Relaxed structures: Na5HCl4

One point defect at a time was put into Na5HCl4: Na vacancy (next to 2 Cl and 4 H); F interstitial. The perfect cell has 30 atoms. Its lattice was held, and the atoms relaxed.

Na5HCl4 (I4/mmm), relaxed in r2SCAN:
{"group": "I4/mmm", "cell": {"a": 3.917, "c": 27.349}, "sites": [["Cl", "4e", 0, 0, 0.0973], ["Cl", "4e", 0, 0, 0.3022], ["H", "2b", 0, 0, 0.5], ["Na", "2a", 0, 0, 0], ["Na", "4e", 0, 0, 0.1996], ["Na", "4e", 0, 0, 0.408]]}

Na5HCl4 (I4/mmm), relaxed in r2SCAN+D3(BJ):
{"group": "I4/mmm", "cell": {"a": 3.882, "c": 27.146}, "sites": [["Cl", "4e", 0, 0, 0.0976], ["Cl", "4e", 0, 0, 0.3021], ["H", "2b", 0, 0, 0.5], ["Na", "2a", 0, 0, 0], ["Na", "4e", 0, 0, 0.1997], ["Na", "4e", 0, 0, 0.4075]]}

A neutral Na vacancy (next to 2 Cl and 4 H) in Na5HCl4 (I4/mmm), 30-atom cell, spin-polarized, relaxed in r2SCAN:
{"group": "Fmmm", "cell": {"a": 5.54, "b": 16.62, "c": 27.349}, "sites": [["Cl", "8i", 0, 0, 0.0946], ["Cl", "8i", 0, 0, 0.2988], ["Cl", "16m", 0, 0.1642, 0.4037], ["Cl", "16m", 0, 0.1668, 0.1969], ["H", "4b", 0, 0, 0.5], ["H", "8h", 0, 0.1824, 0], ["Na", "8h", 0, 0.1852, 0.5], ["Na", "8i", 0, 0, 0.1968], ["Na", "8i", 0, 0, 0.397], ["Na", "16m", 0, 0.1637, 0.0885], ["Na", "16m", 0, 0.1675, 0.3002]]}

A neutral Na vacancy (next to 2 Cl and 4 H) in Na5HCl4 (I4/mmm), 30-atom cell, spin-polarized, relaxed in PBEsol:
{"group": "Fmmm", "cell": {"a": 5.532, "b": 16.596, "c": 27.305}, "sites": [["Cl", "8i", 0, 0, 0.0946], ["Cl", "8i", 0, 0, 0.2986], ["Cl", "16m", 0, 0.1639, 0.4038], ["Cl", "16m", 0, 0.1668, 0.1968], ["H", "4b", 0, 0, 0.5], ["H", "8h", 0, 0.1824, 0], ["Na", "8h", 0, 0.1857, 0.5], ["Na", "8i", 0, 0, 0.1966], ["Na", "8i", 0, 0, 0.3965], ["Na", "16m", 0, 0.1636, 0.0882], ["Na", "16m", 0, 0.1676, 0.3001]]}

A neutral Na vacancy (next to 2 Cl and 4 H) in Na5HCl4 (I4/mmm), 30-atom cell, spin-polarized, relaxed in r2SCAN+D3(BJ):
{"group": "Fmmm", "cell": {"a": 5.49, "b": 16.47, "c": 27.146}, "sites": [["Cl", "8i", 0, 0, 0.0936], ["Cl", "8i", 0, 0, 0.2989], ["Cl", "16m", 0, 0.1644, 0.4035], ["Cl", "16m", 0, 0.1667, 0.1969], ["H", "4b", 0, 0, 0.5], ["H", "8h", 0, 0.1821, 0], ["Na", "8h", 0, 0.1843, 0.5], ["Na", "8i", 0, 0, 0.1964], ["Na", "8i", 0, 0, 0.3975], ["Na", "16m", 0, 0.1641, 0.0884], ["Na", "16m", 0, 0.1674, 0.3001]]}

A neutral F interstitial in Na5HCl4 (I4/mmm), 30-atom cell, spin-polarized, relaxed in r2SCAN:
{"group": "F222", "cell": {"a": 5.54, "b": 16.62, "c": 27.349}, "sites": [["Cl", "8h", 0.25, 0.25, 0.0494], ["Cl", "8h", 0.25, 0.25, 0.6559], ["Cl", "16k", 0.1994, 0.0936, 0.9375], ["Cl", "16k", 0.2384, 0.0826, 0.3417], ["F", "4b", 0, 0, 0.5], ["H", "4c", 0.25, 0.25, 0.25], ["H", "8i", 0.25, 0.1066, 0.75], ["Na", "4d", 0.25, 0.25, 0.75], ["Na", "8h", 0.25, 0.25, 0.1459], ["Na", "8h", 0.25, 0.25, 0.5504], ["Na", "8i", 0.25, 0.1137, 0.25], ["Na", "16k", 0.2191, 0.0762, 0.4547], ["Na", "16k", 0.2409, 0.0832, 0.8432]]}

A neutral F interstitial in Na5HCl4 (I4/mmm), 30-atom cell, spin-polarized, relaxed in PBEsol:
{"group": "F222", "cell": {"a": 5.532, "b": 16.596, "c": 27.305}, "sites": [["Cl", "8h", 0.25, 0.25, 0.0495], ["Cl", "8h", 0.25, 0.25, 0.6557], ["Cl", "16k", 0.1993, 0.0935, 0.9371], ["Cl", "16k", 0.2382, 0.0825, 0.3418], ["F", "4b", 0, 0, 0.5], ["H", "4c", 0.25, 0.25, 0.25], ["H", "8i", 0.25, 0.1072, 0.75], ["Na", "4d", 0.25, 0.25, 0.75], ["Na", "8h", 0.25, 0.25, 0.1461], ["Na", "8h", 0.25, 0.25, 0.5505], ["Na", "8i", 0.25, 0.1131, 0.25], ["Na", "16k", 0.2195, 0.0765, 0.4541], ["Na", "16k", 0.2408, 0.0834, 0.8422]]}

A neutral F interstitial in Na5HCl4 (I4/mmm), 30-atom cell, spin-polarized, relaxed in r2SCAN+D3(BJ):
{"group": "F222", "cell": {"a": 5.49, "b": 16.47, "c": 27.146}, "sites": [["Cl", "8h", 0.25, 0.25, 0.0496], ["Cl", "8h", 0.25, 0.25, 0.6557], ["Cl", "16k", 0.2005, 0.0932, 0.9376], ["Cl", "16k", 0.2383, 0.0827, 0.3424], ["F", "4b", 0, 0, 0.5], ["H", "4c", 0.25, 0.25, 0.25], ["H", "8i", 0.25, 0.104, 0.75], ["Na", "4d", 0.25, 0.25, 0.75], ["Na", "8h", 0.25, 0.25, 0.1468], ["Na", "8h", 0.25, 0.25, 0.5504], ["Na", "8i", 0.25, 0.112, 0.25], ["Na", "16k", 0.219, 0.0769, 0.4542], ["Na", "16k", 0.2407, 0.0831, 0.8426]]}
